Relaxed surfaces of Y3ZrO (Pm-3m)

Miller indices refer to the conventional cell with roughly a = 4.9 Å. A slab's termination, or an adsorbate's site, needn't be the most stable one. Unless it was free, the lattice is the bulk crystal's, which may come from another functional.

A (100) slab (3 O, 9 Y and 3 Zr atoms), relaxed in r2SCAN with the first 5 atoms held:
15
Lattice="4.8425 0 0 0 4.8425 0 0 0 27.4062" pbc="T T F"
Y 2.421 0 12.492
Y 0 2.421 12.492
O 2.421 2.421 12.492
Zr 0 0 14.914
Y 2.421 2.421 14.914
O 2.421 2.421 7.584
Y 2.421 0 7.686
Y 0 2.421 7.686
Zr 0 0 10.005
Y 2.421 2.421 10.052
O 2.421 2.421 17.322
Y 2.421 0 17.379
Y 0 2.421 17.379
Y 2.421 2.421 19.632
Zr 0 0 19.693

A (111) slab (12 O, 36 Y and 12 Zr atoms), relaxed in r2SCAN:
60
Lattice="6.8483 0 0 0 11.8616 0 0 0 32.0748" pbc="T T F"
O 0 11.859 8.264
Y 1.721 0.998 9.028
Y 5.128 0.998 9.028
Y 3.424 3.897 9.081
Zr 0 4.073 9.144
Y 1.637 6.962 9.11
Y 5.211 6.962 9.11
Y 0 9.882 9.109
Zr 3.424 9.729 9.165
O 3.424 1.968 10.384
O 0 7.915 10.485
Zr 3.424 5.914 11.658
Y 1.692 2.966 11.804
Y 5.156 2.966 11.804
Y 0 5.917 11.845
Y 1.725 8.903 11.843
Y 5.123 8.903 11.843
Y 3.424 11.809 11.773
Zr 0 0.018 11.861
O 0 3.965 13.265
O 3.424 9.87 13.271
Zr 3.424 1.967 14.619
Y 1.715 4.935 14.64
Y 5.133 4.935 14.64
Y 1.709 10.889 14.646
Y 5.14 10.889 14.646
Y 0 1.976 14.652
Zr 0 7.914 14.652
Y 3.424 7.909 14.652
O 3.424 5.923 15.998
O 0 0.008 16.076
Y 1.709 0.996 17.435
Y 5.139 0.996 17.435
Y 3.424 3.954 17.423
Y 1.715 6.903 17.428
Y 5.133 6.903 17.428
Y 0 9.883 17.423
Zr 3.424 9.879 17.423
Zr 0 3.964 17.456
O 3.424 1.966 18.809
O 0 7.922 18.804
Y 3.424 0.014 20.23
Zr 3.424 5.913 20.214
Y 1.699 8.89 20.232
Y 5.149 8.89 20.232
Y 1.732 2.965 20.271
Y 5.116 2.965 20.271
Y 0 5.983 20.302
Zr 0 0.017 20.416
O 3.424 9.877 21.59
O 0 3.963 21.691
Zr 3.424 1.858 22.931
Zr 0 8.063 22.91
Y 0 2.034 22.994
Y 1.703 4.932 23.047
Y 5.145 4.932 23.047
Y 3.424 7.911 22.966
Y 1.787 10.831 22.965
Y 5.061 10.831 22.965
O 3.424 5.934 23.811

A (211) slab (12 O, 36 Y and 12 Zr atoms), relaxed in r2SCAN:
60
Lattice="6.8483 0 0 0 16.7748 0 0 0 27.1616" pbc="T T F"
Y 1.582 16.57 7.657
Y 5.266 16.57 7.657
O 0 15.191 8.538
Zr 0 2.566 8.561
Y 3.424 2.652 8.604
Y 3.424 10.925 8.913
Zr 0 10.967 8.876
Y 1.66 13.797 9.536
Y 5.189 13.797 9.536
Y 1.792 5.507 9.602
Y 5.056 5.507 9.602
O 0 6.428 10.199
Zr 3.424 16.733 10.299
O 3.424 4.106 10.497
O 3.424 12.515 10.554
Y 0 16.704 10.56
Zr 3.424 8.355 10.803
Y 0 8.525 10.823
Y 1.699 2.746 11.498
Y 5.149 2.746 11.498
Y 1.69 11.207 11.72
Y 5.158 11.207 11.72
Zr 0 5.675 12.338
Y 3.424 14.045 12.431
O 0 1.413 12.519
Zr 0 13.951 12.53
Y 3.424 5.557 12.608
O 0 9.805 12.794
Y 1.696 0.029 13.504
Y 5.152 0.029 13.504
Y 1.728 8.358 13.658
Y 5.12 8.358 13.658
O 3.424 15.357 14.367
Y 0 2.831 14.553
O 3.424 6.975 14.643
Zr 3.424 11.212 14.632
Y 0 11.117 14.73
Zr 3.424 2.712 14.824
Y 1.734 13.956 15.442
Y 5.114 13.956 15.442
Y 1.725 5.641 15.664
Y 5.124 5.641 15.664
Y 3.424 16.638 16.338
Zr 0 0.032 16.359
Y 3.424 8.458 16.601
O 0 12.648 16.608
O 0 4.282 16.665
Zr 0 8.429 16.863
O 3.424 1.96 16.963
Y 1.632 2.881 17.56
Y 5.216 2.881 17.56
Y 1.764 11.365 17.626
Y 5.084 11.365 17.626
Y 0 14.238 18.249
Zr 3.424 14.195 18.285
Y 0 5.736 18.558
Zr 3.424 5.822 18.601
O 3.424 9.971 18.624
Y 1.842 8.593 19.504
Y 5.006 8.593 19.504

A (221) slab (7 O, 21 Y and 7 Zr atoms), relaxed in r2SCAN with the first 15 atoms held:
35
Lattice="6.8483 0 0 3.4241 10.2724 0 0 0 25.792" pbc="T T F"
Y 1.712 0.571 10.878
Y 5.136 0.571 10.878
O 6.848 5.707 10.878
Zr 3.424 7.99 11.685
Y 6.848 7.99 11.685
O 3.424 0 12.492
Y 1.712 5.136 12.492
Y 5.136 5.136 12.492
Y 3.424 2.283 13.3
Zr 6.848 2.283 13.3
O 3.424 4.566 14.107
Y 5.136 9.702 14.107
Y 8.56 9.702 14.107
Y 3.424 6.848 14.914
Zr 6.848 6.848 14.914
Y 1.694 1.99 7.87
Y 5.154 1.99 7.87
Y 3.424 9.314 8.433
O 3.424 7.173 8.532
Zr 6.848 9.413 8.504
Y 5.17 6.183 9.214
Y 8.527 6.183 9.214
O 6.848 1.288 9.266
Zr 3.424 3.398 10.112
Y 6.848 3.384 10.341
Y 1.771 3.961 15.677
Y 5.077 3.961 15.677
O 3.424 9.163 15.716
Zr 3.424 1.013 16.54
Y 6.848 1.183 16.591
O 6.848 3.425 17.064
Y 5.073 8.477 17.241
Y 8.623 8.477 17.241
Zr 3.424 5.764 17.948
Y 6.848 5.247 18.188
